Relaxed structures from a DFT study of these cases:
- an O vacancy with added NH near the interface of amorphous SiO2 on amorphous InGaZnO4 (model 2)
- an O vacancy near the interface of amorphous SiO2 on amorphous InGaZnO4 (model 2)

They can include metastable forms and reference structures, such as a clean host or a free molecule. Learned potentials proposed many of the starting structures, and made any amorphous part.

A periodic cell (Ga20HIn20NO149Si35Zn20), relaxed in HSE06:
246
Lattice="11 0 0 0 11 0 0 0 26.7144" pbc="T T T"
In 8.344 5.681 0.048
O 6.958 1.398 0.129
In 0.003 9.045 0.077
O 3.541 9.063 0.112
Zn 9.012 1.152 0.215
O 7.23 3.888 0.525
Zn 10.713 3.512 0.617
O 6.725 6.867 0.722
Zn 5.887 0.091 0.933
O 6.833 9.436 0.91
O 9.752 10.562 0.994
Ga 2.559 10.525 1.092
Zn 2.697 7.569 1.217
O 9.793 7.876 1.352
Zn 2.347 2.58 1.725
O 4.003 6.271 1.703
O 4.241 0.023 1.791
O 9.508 2.399 1.755
O 1.482 9.175 1.8
O 0.993 4.07 2.019
O 9.062 5.335 2.048
O 1.641 0.861 2.13
Zn 10.736 6.549 2.326
In 8.526 9.254 2.284
Zn 10.561 0.759 2.433
In 7.916 3.442 2.607
In 5.766 6.673 2.59
O 1.529 6.832 2.926
O 3.531 3.358 2.959
In 2.891 5.277 3.199
O 6.615 2.048 3.404
O 7.495 7.665 3.443
Ga 4.581 10.287 3.478
O 6.781 5.096 3.644
Ga 1.656 8.585 3.624
O 8.937 10.846 3.561
O 3.554 8.781 3.713
In 0.097 3.629 3.824
Ga 8.521 5.994 3.807
O 6.376 10.229 3.777
Zn 4.818 2.438 4.025
Zn 1.928 0.796 4.2
O 0.201 1.656 4.231
O 9.176 4.067 4.378
O 4.474 6.293 4.405
O 10.112 6.722 4.37
O 3.86 0.655 4.485
Ga 7.365 0.712 4.463
O 0.936 10.012 4.588
Zn 10.093 0.161 5.15
O 1.572 4.641 5.078
Zn 6.906 8.722 5.109
Ga 5.754 5.188 5.337
Ga 3.742 7.752 5.44
O 1.81 7.793 5.533
O 4.562 3.703 5.597
O 8.643 1.408 5.677
O 5.027 9.061 5.971
In 0.248 6.319 6.085
O 6.686 6.796 6.102
O 6.173 0.991 6.242
Ga 2.781 3.628 6.151
O 8.295 9.609 6.154
O 2.43 1.813 6.35
O 7.052 4.27 6.399
Ga 1.108 9.494 6.428
In 4.288 0.126 6.511
In 9.081 3.309 6.46
O 0.01 10.986 6.894
O 9.531 5.36 6.992
O 4.053 6.677 6.988
Zn 7.869 0.426 7.307
Zn 6.188 2.731 7.253
Ga 7.767 5.859 7.289
O 2.693 9.905 7.264
Ga 0.907 1.482 7.414
O 10.969 3.065 7.407
O 10.871 8.372 7.448
Zn 5.607 7.796 7.47
Ga 9.042 8.861 7.615
O 2.759 4.129 7.937
O 1.172 6.161 8.03
O 8.058 2.314 8.154
Ga 3.033 6.03 8.318
O 8.264 7.407 8.409
O 4.434 0.617 8.598
Zn 0.697 4.331 8.753
O 8.336 10.123 8.834
Zn 3.305 2.462 8.898
O 5.387 3.075 8.969
O 7.067 5.359 8.994
O 1.633 1.357 9.107
Ga 0.682 7.801 9.119
O 5.415 8.721 9.071
In 3.569 9.729 9.157
O 2.564 7.791 9.526
O 4.14 5.786 9.803
Ga 8.54 2.667 9.877
Ga 5.606 4.65 9.885
Ga 8.598 6.062 9.867
O 10.436 6.685 9.971
Zn 9.754 10.567 10.112
O 9.906 1.473 10.175
O 0.28 9.349 10.222
In 7.014 8.954 10.311
In 5.268 1.37 10.414
Ga 0.633 2.006 10.517
O 9.037 4.338 10.535
N 0.944 3.859 10.688
O 3.732 2.703 10.855
H 10.724 6.56 10.93
O 3.401 10.581 11.035
O 7.262 2.052 11.122
Ga 3.692 7.088 11.133
O 7.965 7.177 11.227
O 5.998 10.602 11.314
Ga 2.611 3.936 11.575
O 8.616 9.776 11.626
O 5.937 4.771 11.701
In 1.515 10.088 11.734
Zn 10.5 4.508 11.902
O 5.303 7.857 11.874
O 0.829 1.057 12.099
O 2.97 5.702 12.232
O 2.704 8.286 12.264
O 10.772 6.433 12.435
In 7.471 0.378 12.539
In 9.53 8.108 12.49
Zn 6.93 3.398 12.61
In 4.37 9.668 12.702
In 6.673 6.4 12.761
Zn 1.45 7.037 13.114
O 2.534 3.441 13.376
O 0.282 9.024 13.362
O 6.158 1.905 13.545
O 8.006 4.701 13.628
O 10.311 3.486 13.669
In 0.942 2.111 13.848
O 2.389 10.49 13.796
O 8.88 0.654 13.917
O 8.123 7.501 13.944
O 5.592 10.522 14.132
In 3.436 5.068 14.221
O 5.249 6.216 14.402
Si 1.108 9.864 14.516
Si 9.125 4.075 14.635
Si 5.578 1.018 14.769
O 0.111 0.053 15.022
O 2.115 6.508 15.021
O 4.113 1.526 15.233
Si 9.478 10.938 15.192
O 8.972 9.419 15.36
O 8.343 2.979 15.529
Si 8.104 8.077 15.46
O 3.98 8.211 15.607
O 1.61 2.465 15.699
Si 5.253 7.22 15.703
O 9.799 5.063 15.758
O 6.531 8.169 15.831
O 1.417 8.924 15.784
Si 2.475 7.744 16.031
O 6.551 1.133 16.072
Si 3.125 2.417 16.125
O 3.842 3.985 16.138
Si 7.949 1.798 16.545
O 9.118 0.69 16.564
O 8.747 7.21 16.634
O 5.067 6.204 16.947
Si 9.36 5.81 17.13
Si 4.639 4.722 17.41
O 2.505 7.449 17.603
O 3.14 1.958 17.656
O 5.92 3.873 17.806
O 8.258 4.98 17.958
O 7.913 2.343 18.06
O 10.543 6.154 18.172
O 0.744 0.775 18.405
Si 7.366 3.774 18.533
O 3.658 4.793 18.661
Si 2.013 1.758 18.786
Si 2.563 7.887 19.16
O 1.4 3.168 19.273
O 9.874 9.763 19.252
O 2.976 9.427 19.395
Si 10.862 0.036 19.56
Si 10.853 6.53 19.724
O 1.131 7.505 19.774
O 2.904 1.048 19.938
O 3.649 7.029 19.968
O 7.299 3.825 20.133
Si 3.797 5.444 20.146
O 9.941 1.121 20.35
O 9.698 7.42 20.442
O 0.121 5.13 20.508
Si 2.572 10.568 20.485
Si 9.304 8.983 20.601
O 0.977 10.484 20.609
Si 1.26 3.982 20.664
O 5.243 5.257 20.762
O 2.647 4.744 21.024
O 7.717 9.045 20.961
Si 6.471 4.439 21.38
Si 9.412 0.581 21.792
O 1 2.861 21.794
O 9.841 9.972 21.826
O 7.794 0.528 21.897
O 3.23 10.424 21.921
O 7.367 5.452 22.222
Si 7.272 10.002 22.224
O 5.848 3.245 22.26
O 5.684 9.867 22.31
O 10.052 1.512 22.936
Si 4.415 10.583 22.984
Si 0.469 2.263 23.187
O 4.849 1.089 23.345
O 9.633 4.987 23.394
O 8.817 7.388 23.36
Si 8.267 5.863 23.497
Si 5.287 2.608 23.609
O 7.875 9.717 23.709
O 1.387 1.217 24.031
O 3.94 3.345 24.178
O 0.473 3.48 24.229
O 0.951 5.999 24.285
O 3.908 9.882 24.333
Si 8.889 8.64 24.386
Si 10.783 4.896 24.498
O 6.438 2.777 24.745
O 3.241 7.334 24.794
O 7.537 5.601 24.88
O 10.322 9.14 24.852
Si 2.073 6.374 25.388
Si 4.023 8.647 25.354
O 5.606 8.32 25.457
Si 1.206 1.274 25.657
Si 3.461 3.518 25.708
O 8.181 8.141 25.784
O 2.775 4.962 25.907
O 10.219 4.907 26.036
O 10.787 1.834 26.185
O 2.372 2.374 26.248
O 1.543 10.819 26.259
Si 6.35 2.857 26.366
Si 6.767 8.217 26.545
O 1.33 7.152 26.587
O 4.752 3.156 26.657

A periodic cell (Ga20HIn20NO149Si35Zn20), relaxed in HSE06:
246
Lattice="11 0 0 0 11 0 0 0 26.7144" pbc="T T T"
In 8.343 5.71 0.03
O 6.953 1.421 0.136
In -0.001 9.071 0.054
O 3.533 9.093 0.125
Zn 9.008 1.17 0.213
O 7.22 3.914 0.511
Zn 10.71 3.528 0.596
O 6.719 6.888 0.713
Zn 5.877 0.111 0.934
O 6.826 9.458 0.894
O 9.751 10.577 0.981
Ga 2.544 10.557 1.108
Zn 2.683 7.605 1.224
O 9.779 7.882 1.301
Zn 2.35 2.581 1.725
O 3.985 6.293 1.678
O 4.229 0.068 1.793
O 9.508 2.422 1.752
O 1.463 9.203 1.805
O 0.997 4.093 1.994
O 9.059 5.35 2.021
O 1.633 0.879 2.161
Zn 10.744 6.572 2.273
In 8.523 9.254 2.252
Zn 10.558 0.758 2.433
In 7.891 3.456 2.572
In 5.744 6.691 2.572
O 3.546 3.377 2.929
O 1.516 6.861 2.941
In 2.877 5.286 3.162
O 6.603 2.057 3.387
O 7.477 7.68 3.419
Ga 4.559 10.325 3.476
O 8.921 10.833 3.537
O 6.765 5.107 3.619
Ga 1.652 8.639 3.629
O 3.552 8.809 3.7
In 0.066 3.622 3.768
Ga 8.5 6.013 3.76
O 6.352 10.237 3.77
Zn 4.804 2.445 4.022
O 0.136 1.665 4.218
Zn 1.895 0.859 4.3
O 9.154 4.092 4.341
O 10.081 6.779 4.297
Ga 7.355 0.706 4.422
O 4.463 6.308 4.381
O 3.848 0.669 4.521
O 0.903 10.044 4.622
O 1.557 4.652 5.02
Zn 10.07 0.124 5.149
Zn 6.918 8.729 5.093
Ga 5.743 5.197 5.317
Ga 3.749 7.762 5.429
O 1.824 7.856 5.496
O 8.611 1.377 5.645
O 4.553 3.717 5.571
In 0.331 6.37 5.878
O 5.045 9.056 5.966
Ga 2.771 3.665 6.145
O 6.693 6.782 6.075
O 8.31 9.608 6.142
O 6.161 1.002 6.249
O 2.296 1.876 6.269
In 8.983 3.277 6.369
O 7.04 4.269 6.398
In 4.32 0.082 6.526
Ga 1.072 9.533 6.48
O 10.989 0.041 6.915
O 9.543 5.376 6.891
O 4.054 6.686 6.973
Zn 7.849 0.406 7.306
Zn 6.163 2.73 7.265
Ga 7.775 5.876 7.291
O 2.69 9.9 7.259
Ga 0.845 1.569 7.424
O 10.808 3.09 7.434
Zn 5.62 7.777 7.456
O 10.856 8.426 7.516
Ga 9.015 8.854 7.631
O 1.21 6.184 7.793
O 2.833 4.127 7.917
O 8.031 2.273 8.157
Zn 10.888 4.793 8.317
Ga 3.022 5.995 8.292
O 8.21 7.404 8.393
O 4.404 0.585 8.601
O 8.281 10.106 8.842
Zn 3.294 2.501 8.919
O 5.386 3.07 8.989
O 7.152 5.267 8.988
O 1.615 1.431 9.09
O 5.38 8.679 9.062
In 3.534 9.654 9.144
Ga 0.572 7.621 9.151
O 2.466 7.691 9.53
O 10.477 6.197 9.677
O 4.178 5.786 9.782
Ga 8.545 2.557 9.889
Ga 5.645 4.652 9.885
Ga 8.643 5.943 9.917
O 9.938 1.379 10.15
H 1.029 4.359 10.22
Zn 9.661 10.489 10.171
In 6.95 8.879 10.345
In 5.317 1.337 10.36
O 0.027 9.036 10.444
Ga 0.636 1.944 10.551
O 9.034 4.19 10.619
O 3.747 2.593 10.882
N 0.998 3.743 11.025
O 3.274 10.454 11.005
O 7.269 1.95 11.138
Ga 3.703 7.009 11.16
O 8.01 7.109 11.198
O 5.903 10.559 11.316
O 8.512 9.718 11.649
O 6 4.742 11.696
Ga 2.754 3.796 11.762
In 1.439 9.959 11.753
O 5.331 7.821 11.86
Zn 10.448 4.577 12.005
O 0.855 0.992 12.12
O 3.065 5.593 12.28
O 2.71 8.175 12.298
In 9.621 8.056 12.355
In 7.379 0.279 12.609
Zn 6.997 3.353 12.598
O 10.756 6.375 12.616
In 4.326 9.637 12.694
In 6.732 6.372 12.78
Zn 1.443 6.963 13.169
O 0.298 9.006 13.396
O 2.657 3.34 13.536
O 6.167 1.916 13.59
O 8.062 4.666 13.637
O 10.326 3.394 13.722
O 2.432 10.431 13.8
O 8.869 0.569 13.917
In 0.956 2.049 13.897
O 8.161 7.534 13.891
O 5.612 10.519 14.095
In 3.496 5.056 14.299
O 5.302 6.207 14.413
Si 1.143 9.836 14.536
Si 9.15 4.016 14.67
Si 5.59 0.999 14.793
O 0.142 0.04 15.017
O 2.163 6.484 15.074
Si 9.503 10.898 15.198
O 4.127 1.465 15.291
Si 8.153 8.045 15.426
O 9.044 9.375 15.43
O 8.306 2.951 15.547
O 4.026 8.199 15.625
Si 5.305 7.214 15.713
O 1.618 2.402 15.758
O 9.85 4.971 15.803
O 6.58 8.165 15.816
O 1.457 8.91 15.812
O 6.571 1.063 16.092
Si 2.523 7.736 16.061
Si 3.143 2.387 16.157
O 3.877 3.954 16.172
O 9.156 0.681 16.559
Si 7.958 1.755 16.561
O 8.747 7.12 16.583
O 5.111 6.183 16.948
Si 9.386 5.76 17.139
Si 4.668 4.711 17.435
O 2.559 7.456 17.635
O 3.17 1.96 17.7
O 5.937 3.858 17.853
O 8.299 4.931 17.99
O 7.914 2.296 18.079
O 10.553 6.163 18.18
O 0.753 0.783 18.416
Si 7.392 3.735 18.558
O 3.664 4.818 18.665
Si 2.018 1.768 18.804
Si 2.581 7.9 19.189
O 1.402 3.183 19.276
O 9.865 9.777 19.253
O 2.994 9.44 19.423
Si 10.861 0.043 19.561
Si 10.861 6.548 19.729
O 1.134 7.53 19.774
O 2.888 1.063 19.978
O 3.648 7.037 20.018
O 7.328 3.789 20.159
Si 3.81 5.449 20.156
O 9.945 1.133 20.352
O 9.7 7.434 20.445
O 0.142 5.153 20.52
Si 2.562 10.577 20.506
Si 9.297 8.995 20.6
O 0.967 10.476 20.611
Si 1.27 3.994 20.669
O 5.27 5.255 20.735
O 2.668 4.735 21.035
O 7.708 9.058 20.957
Si 6.485 4.436 21.377
Si 9.405 0.595 21.79
O 0.995 2.873 21.795
O 9.828 9.985 21.829
O 7.786 0.545 21.889
O 3.205 10.429 21.95
O 7.372 5.462 22.212
Si 7.259 10.02 22.214
O 5.839 3.262 22.264
O 5.67 9.891 22.304
O 10.043 1.526 22.937
Si 4.404 10.601 22.992
Si 0.461 2.276 23.185
O 4.834 1.109 23.347
O 8.811 7.408 23.347
O 9.637 5.008 23.383
Si 8.268 5.881 23.484
Si 5.274 2.626 23.61
O 7.856 9.735 23.701
O 1.379 1.23 24.03
O 3.93 3.366 24.179
O 0.47 3.496 24.226
O 0.95 6.019 24.285
Si 8.878 8.661 24.37
O 3.906 9.912 24.35
Si 10.783 4.914 24.489
O 6.429 2.789 24.744
O 3.227 7.362 24.805
O 10.309 9.165 24.835
O 7.536 5.617 24.866
Si 2.065 6.394 25.395
Si 4.011 8.672 25.365
O 5.59 8.332 25.455
Si 1.199 1.291 25.653
Si 3.451 3.537 25.709
O 8.169 8.159 25.767
O 2.765 4.98 25.911
O 10.216 4.927 26.026
O 10.778 1.85 26.177
O 2.363 2.39 26.247
O 1.532 10.838 26.267
Si 6.34 2.874 26.362
Si 6.758 8.236 26.534
O 1.317 7.17 26.594
O 4.743 3.172 26.656

A periodic cell (Ga20HIn20NO149Si35Zn20, charge +3, net moment 1 μB), relaxed in HSE06:
246
Lattice="11 0 0 0 11 0 0 0 26.7144" pbc="T T T"
In 0.099 9.039 0.006
O 3.593 9.085 0.088
Zn 8.952 1.109 0.197
O 6.965 1.358 0.159
Zn 10.623 3.408 0.536
O 7.2 3.871 0.547
O 6.732 6.839 0.674
Zn 5.904 0.005 0.892
O 6.893 9.386 0.868
O 9.776 10.541 1.023
Ga 2.61 10.556 1.036
Zn 2.815 7.641 1.224
O 9.955 7.776 1.22
Zn 2.278 2.716 1.602
Zn 0.08 6.237 1.627
O 9.465 2.342 1.729
O 4.038 6.288 1.741
O 4.275 0.018 1.78
O 1.539 9.2 1.755
O 0.848 4.19 1.903
O 1.687 0.93 2.027
O 9.074 5.359 1.991
In 8.62 9.041 2.146
Zn 10.681 0.815 2.33
In 7.961 3.498 2.592
In 5.836 6.666 2.559
O 3.281 3.416 3.045
O 1.453 6.826 2.952
In 2.939 5.418 3.292
O 9.216 10.654 3.33
O 6.546 2.217 3.431
O 7.514 7.712 3.394
Ga 4.611 10.294 3.467
Ga 1.627 8.589 3.572
O 6.876 5.165 3.67
Ga 8.672 6.071 3.726
O 3.56 8.802 3.685
In 0.224 3.686 3.833
O 6.431 10.35 3.78
Zn 4.719 2.562 3.922
Zn 1.984 0.814 4.051
O 0.259 1.69 4.145
O 9.284 4.143 4.337
O 3.899 0.703 4.436
O 4.556 6.371 4.436
O 0.984 10.062 4.537
Ga 7.059 0.899 4.593
O 9.931 6.958 4.659
Zn 10.136 0.184 5.038
Zn 6.97 8.771 5.045
O 1.632 4.754 5.087
Ga 5.859 5.262 5.33
Ga 3.775 7.829 5.431
O 8.614 1.367 5.484
O 1.85 7.868 5.516
O 4.638 3.787 5.57
O 5.065 9.146 5.919
In 0.299 6.457 6.047
Ga 2.859 3.719 6.118
O 8.358 9.654 6.081
O 6.757 6.828 6.2
O 6.152 1.06 6.294
O 2.563 1.885 6.336
In 9.047 3.311 6.304
O 7.124 4.317 6.437
Ga 1.135 9.558 6.379
In 4.222 0.235 6.49
O 0.034 0.061 6.809
O 0.006 3.089 6.953
O 4.054 6.787 7.03
Ga 0.955 1.56 7.235
O 9.636 5.324 7.207
Zn 7.951 0.432 7.252
Zn 6.206 2.793 7.275
O 2.694 9.969 7.269
Ga 7.851 5.87 7.369
Zn 5.626 7.897 7.424
O 10.916 8.453 7.445
Ga 9.082 8.852 7.526
O 2.749 4.221 7.891
O 1.198 6.294 8.043
O 8.123 2.311 8.078
Zn 0.308 4.528 8.227
Ga 3.054 6.049 8.331
O 8.332 7.44 8.48
O 4.373 0.718 8.587
O 8.403 10.134 8.733
Zn 3.292 2.592 8.866
O 1.506 1.73 8.985
O 5.42 3.132 8.986
O 5.465 8.814 9.036
O 7.265 5.284 9.139
Ga 0.771 7.944 9.125
In 3.598 9.79 9.145
O 2.654 7.837 9.568
Ga 8.512 2.704 9.83
Ga 5.689 4.72 9.832
O 4.133 5.733 9.883
Ga 8.815 6.138 9.919
Zn 9.875 10.515 9.956
O 10.925 4.021 10.115
O 10.528 6.985 10.134
O 0.574 9.624 10.056
O 9.761 1.407 10.24
In 7.133 8.957 10.191
Ga 0.409 2.172 10.342
In 5.221 1.363 10.421
N 9.503 4.303 10.485
O 3.671 2.734 10.822
O 3.497 10.73 11.022
O 7.241 2.186 11.122
H 10.802 6.754 11.083
Ga 3.582 7.219 11.152
O 7.939 7.099 11.299
O 6.117 10.621 11.263
O 8.714 9.755 11.457
Ga 3.699 4.222 11.804
O 5.705 4.696 11.814
O 5.259 7.877 11.783
In 1.557 10.369 11.755
O 0.986 1.431 11.864
O 2.97 5.876 12.293
O 2.681 8.527 12.328
In 7.647 0.437 12.395
Zn 9.902 4.757 12.427
O 10.705 6.543 12.583
In 4.516 9.709 12.571
In 9.41 8.215 12.671
Zn 6.873 3.362 12.773
In 6.495 6.503 12.781
Zn 1.377 7.306 13.203
O 0.221 9.187 13.337
O 3.042 3.565 13.382
O 6.174 1.739 13.474
In 1.365 2.218 13.71
O 10.469 3.311 13.718
O 8.226 4.423 13.693
O 1.915 0.067 13.833
O 8.022 7.367 14.008
O 8.381 10.64 14.064
O 5.245 10.482 14.246
In 3.27 5.236 14.494
O 5.185 6.311 14.475
Si 0.848 10.112 14.567
Si 5.425 0.996 14.736
Si 9.295 3.726 14.791
O 4.006 1.681 15.107
O 1.987 6.726 15.057
O 10.696 0.015 15.22
Si 9.183 10.468 15.43
O 8.521 2.535 15.549
O 1.694 2.924 15.566
Si 8.056 7.75 15.609
O 3.952 8.329 15.643
O 9.202 8.87 15.742
O 1.469 9.19 15.714
Si 5.202 7.329 15.793
O 9.932 4.731 15.896
O 6.534 8.198 15.92
O 6.302 1.213 16.07
Si 3.139 2.576 16.12
Si 2.427 7.965 16.059
O 3.938 4.077 16.251
Si 7.766 1.56 16.628
O 8.367 6.571 16.63
O 8.599 0.195 16.723
O 4.923 6.346 17.037
Si 9.447 5.529 17.233
O 6.267 4.158 17.526
Si 4.816 4.8 17.471
O 3.031 1.914 17.553
O 2.376 7.615 17.603
O 7.715 2.15 18.114
O 10.569 6.294 18.103
O 8.727 4.55 18.272
O 0.677 0.81 18.392
Si 7.426 3.665 18.562
Si 1.967 1.772 18.751
O 4.03 4.606 18.835
O 1.404 3.206 19.224
Si 2.547 7.917 19.187
O 9.873 9.771 19.25
O 2.99 9.435 19.474
Si 10.829 0.061 19.567
Si 10.847 6.564 19.701
O 3.677 6.982 19.822
O 1.146 7.502 19.843
O 2.891 1.078 19.878
O 7.005 3.79 20.084
Si 3.844 5.442 20.224
O 9.886 1.134 20.35
O 0.066 5.131 20.434
O 9.679 7.431 20.418
Si 2.56 10.624 20.491
Si 1.222 4.009 20.619
Si 9.29 8.991 20.589
O 0.964 10.549 20.613
O 7.702 9.044 20.946
O 2.589 4.796 20.984
O 5.16 5.378 21.109
Si 6.419 4.445 21.435
Si 9.377 0.584 21.795
O 0.964 2.898 21.768
O 9.822 9.978 21.823
O 7.762 0.517 21.927
O 3.217 10.55 21.932
O 7.497 5.383 22.138
Si 7.248 9.982 22.214
O 5.889 3.209 22.312
O 5.66 9.831 22.297
O 10.03 1.522 22.931
Si 4.415 10.575 22.98
Si 0.456 2.259 23.15
O 8.888 7.363 23.33
O 4.918 1.031 23.443
O 9.706 4.967 23.381
Si 8.332 5.836 23.433
Si 5.326 2.563 23.643
O 7.854 9.667 23.699
O 1.37 1.185 23.982
O 3.959 3.29 24.188
O 0.496 3.433 24.258
O 1.001 5.962 24.347
Si 8.908 8.619 24.345
O 3.859 9.822 24.287
Si 10.825 4.863 24.499
O 6.458 2.768 24.794
O 7.554 5.566 24.795
O 10.322 9.171 24.841
O 3.254 7.281 24.88
Si 4.043 8.627 25.323
O 5.627 8.316 25.409
Si 2.126 6.28 25.453
Si 1.181 1.224 25.596
Si 3.475 3.434 25.704
O 8.215 8.083 25.748
O 2.822 4.881 25.966
O 10.235 4.894 26.041
O 10.752 1.732 26.168
O 2.338 2.325 26.226
O 1.539 10.77 26.217
Si 6.338 2.809 26.4
Si 6.791 8.183 26.481
O 4.73 3.048 26.7
In 8.309 5.629 26.677
O 1.378 7 26.71
